Relaxed surfaces of MnGaSi (Pnma)

Miller indices refer to the conventional cell with roughly a = 6.0 Å, b = 3.0 Å, c = 7.9 Å. A slab's termination, or an adsorbate's site, needn't be the most stable one. Unless it was free, the lattice is the bulk crystal's, which may come from another functional.

A (210) slab (20 Ga, 20 Mn and 20 Si atoms), relaxed in r2SCAN:
60
Lattice="7.7388 0 0 0 8.6435 0 0 0 22.9618" pbc="T T F"
Ga 0.696 0.059 6.931
Ga 3.174 4.381 6.931
Ga 4.493 2.242 7.008
Ga 7.115 6.564 7.008
Si 6.985 2.122 7.226
Si 4.623 6.443 7.226
Mn 5.662 0.014 7.273
Mn 1.914 2.198 7.274
Si 0.673 4.309 7.276
Mn 5.946 4.336 7.273
Mn 1.955 6.519 7.274
Si 3.197 8.631 7.276
Mn 1.98 0.014 9.339
Ga 0.655 2.18 9.344
Si 3.151 2.151 9.303
Mn 5.736 2.168 9.334
Mn 1.89 4.336 9.339
Ga 4.486 4.311 9.267
Si 0.718 6.473 9.303
Ga 3.214 6.502 9.344
Mn 5.872 6.49 9.334
Ga 7.123 8.633 9.267
Si 4.618 0.038 9.351
Si 6.991 4.36 9.351
Ga 3.209 0.014 11.474
Mn 2 2.17 11.487
Si 4.581 2.186 11.468
Ga 7.079 2.154 11.488
Ga 0.66 4.336 11.474
Si 3.158 4.304 11.494
Mn 5.739 4.32 11.475
Mn 1.869 6.491 11.487
Ga 4.529 6.476 11.488
Si 7.027 6.508 11.468
Si 0.712 8.626 11.494
Mn 5.869 8.642 11.475
Mn 1.867 0 13.628
Si 0.748 2.13 13.611
Mn 5.849 2.154 13.623
Mn 2.002 4.322 13.628
Ga 7.084 4.31 13.617
Si 3.121 6.452 13.611
Mn 5.759 6.476 13.623
Ga 4.525 8.632 13.617
Si 7.021 0.017 13.659
Ga 3.253 2.179 13.695
Si 4.588 4.339 13.659
Ga 0.616 6.501 13.695
Si 3.115 0.047 15.736
Mn 1.793 2.154 15.689
Si 7.066 2.181 15.686
Mn 5.825 4.292 15.687
Si 0.754 4.368 15.736
Mn 2.076 6.476 15.689
Si 4.542 6.503 15.686
Mn 5.784 8.614 15.687
Ga 4.565 2.109 16.031
Ga 3.246 4.248 15.954
Ga 7.043 6.431 16.031
Ga 0.623 8.569 15.954

A (013) slab (24 Ga, 24 Mn and 24 Si atoms), relaxed in r2SCAN:
72
Lattice="6.1223 0 0 0 11.9854 0 0 0 24.2657" pbc="T T F"
Ga 3.855 1.268 6.969
Ga 2.295 3.392 7.027
Ga 5.328 7.261 6.969
Ga 0.766 9.385 7.027
Si 0.76 1.191 7.257
Si 5.356 3.503 7.324
Mn 0.796 5.312 7.3
Si 2.301 7.184 7.257
Si 3.828 9.495 7.324
Mn 2.265 11.305 7.3
Mn 3.792 5.424 7.391
Mn 5.391 11.417 7.391
Mn 0.772 2.94 9.109
Si 2.3 4.929 9.12
Mn 2.289 8.933 9.109
Si 0.761 10.922 9.12
Ga 2.343 1.032 9.163
Si 5.359 1.055 9.221
Mn 3.818 3.043 9.193
Ga 5.352 4.995 9.233
Ga 0.718 7.025 9.163
Si 3.825 7.048 9.221
Mn 5.366 9.035 9.193
Ga 3.832 10.988 9.233
Mn 0.768 0.629 11.115
Si 2.314 2.597 11.079
Ga 5.346 2.655 11.134
Mn 2.293 6.622 11.115
Si 0.747 8.59 11.079
Ga 3.837 8.648 11.134
Mn 3.824 0.697 11.185
Ga 0.787 4.654 11.165
Si 3.788 4.71 11.217
Mn 5.36 6.69 11.185
Ga 2.274 10.647 11.165
Si 5.395 10.703 11.217
Si 2.334 0.286 13.048
Si 0.727 6.279 13.048
Ga 5.335 0.343 13.101
Ga 0.776 2.342 13.132
Mn 2.299 4.3 13.081
Ga 3.848 6.336 13.101
Ga 2.285 8.335 13.132
Mn 0.762 10.293 13.081
Si 3.808 2.399 13.187
Mn 5.354 4.368 13.151
Si 5.375 8.392 13.187
Mn 3.829 10.36 13.151
Ga 0.771 0.002 15.033
Si 0.764 3.941 15.045
Ga 2.29 5.995 15.033
Si 2.298 9.934 15.045
Si 3.823 0.068 15.145
Mn 2.304 1.954 15.073
Ga 3.779 3.965 15.102
Si 5.361 6.061 15.145
Mn 0.757 7.947 15.073
Ga 5.404 9.958 15.102
Mn 5.35 2.057 15.157
Mn 3.833 8.049 15.157
Si 0.767 1.494 16.942
Mn 0.731 5.565 16.875
Si 2.294 7.487 16.942
Mn 2.33 11.558 16.875
Si 5.362 3.805 17.009
Mn 3.857 5.677 16.966
Si 3.821 9.798 17.009
Mn 5.326 11.67 16.966
Ga 3.827 1.605 17.238
Ga 5.356 7.598 17.238
Ga 2.267 3.729 17.296
Ga 0.794 9.721 17.296

A (203) slab (24 Ga, 24 Mn and 24 Si atoms), relaxed in r2SCAN:
72
Lattice="3.0507 0 0 0 24.0188 0 0 0 26.2175" pbc="T T F"
Ga 0.763 21.741 6.997
Si 2.288 0.007 7.277
Mn 0.763 1.816 7.341
Si 2.288 3.684 7.335
Ga 0.763 17.88 7.273
Mn 2.288 19.835 7.452
Ga 0.763 8.496 8.836
Ga 2.288 6.296 8.924
Ga 0.763 12.324 9.005
Mn 0.763 4.28 9.112
Si 0.763 20.322 9.132
Mn 2.288 22.359 9.089
Si 0.763 0.181 9.243
Ga 2.288 2.229 9.243
Mn 2.288 10.363 9.302
Si 2.288 14.531 9.334
Si 2.288 18.236 9.297
Mn 0.763 16.304 9.362
Si 2.288 4.775 10.988
Mn 0.763 6.645 10.972
Si 2.288 8.668 11.037
Si 0.763 10.757 11.03
Mn 2.288 12.766 11.083
Ga 0.763 22.654 11.141
Mn 2.288 0.609 11.202
Ga 0.763 2.687 11.176
Mn 0.763 18.699 11.211
Ga 2.288 20.634 11.154
Si 0.763 14.629 11.308
Ga 2.288 16.695 11.275
Ga 2.288 7.012 12.925
Mn 0.763 9.044 12.937
Si 0.763 1.03 13.036
Mn 2.288 3.036 13.056
Si 0.763 4.93 13.1
Ga 2.288 11.003 13.068
Ga 0.763 13.016 13.15
Si 2.288 19.089 13.118
Mn 0.763 20.983 13.161
Si 2.288 22.988 13.181
Mn 2.288 14.975 13.281
Ga 0.763 17.007 13.292
Ga 0.763 7.324 14.942
Si 2.288 9.39 14.909
Mn 2.288 5.319 15.007
Ga 2.288 21.332 15.041
Mn 0.763 23.41 15.016
Ga 2.288 1.365 15.077
Ga 0.763 3.385 15.064
Mn 0.763 11.253 15.135
Si 2.288 13.262 15.187
Si 0.763 15.351 15.181
Mn 2.288 17.374 15.245
Si 0.763 19.244 15.229
Si 0.763 5.783 16.92
Mn 2.288 7.715 16.855
Si 0.763 9.488 16.884
Mn 0.763 13.656 16.916
Ga 0.763 21.79 16.975
Si 2.288 23.837 16.974
Mn 0.763 1.66 17.129
Si 2.288 3.697 17.086
Mn 2.288 19.739 17.105
Ga 2.288 11.694 17.212
Ga 0.763 17.723 17.294
Ga 2.288 15.523 17.382
Mn 0.763 4.183 18.765
Ga 2.288 6.139 18.944
Si 0.763 20.334 18.882
Mn 2.288 22.203 18.877
Si 0.763 24.011 18.94
Ga 2.288 2.278 19.22

A (001) slab (8 Ga, 8 Mn and 8 Si atoms), relaxed in r2SCAN:
24
Lattice="3.0507 0 0 0 6.1223 0 0 0 28.4661" pbc="T T F"
Ga 2.288 2.34 7.112
Si 2.288 5.352 7.293
Mn 0.763 0.803 8.4
Mn 0.763 3.801 8.522
Si 2.288 2.306 9.639
Ga 2.288 5.354 9.729
Ga 0.763 0.785 11.015
Si 0.763 3.796 11.089
Mn 2.288 2.3 12.25
Mn 2.288 5.361 12.343
Si 0.763 0.74 13.5
Ga 0.763 3.842 13.584
Ga 2.288 2.28 14.882
Si 2.288 5.383 14.966
Mn 0.763 0.761 16.123
Mn 0.763 3.822 16.216
Si 2.288 2.327 17.377
Ga 2.288 5.338 17.451
Ga 0.763 0.768 18.737
Si 0.763 3.817 18.828
Mn 2.288 2.322 19.944
Mn 2.288 5.319 20.066
Si 0.763 0.77 21.173
Ga 0.763 3.782 21.354
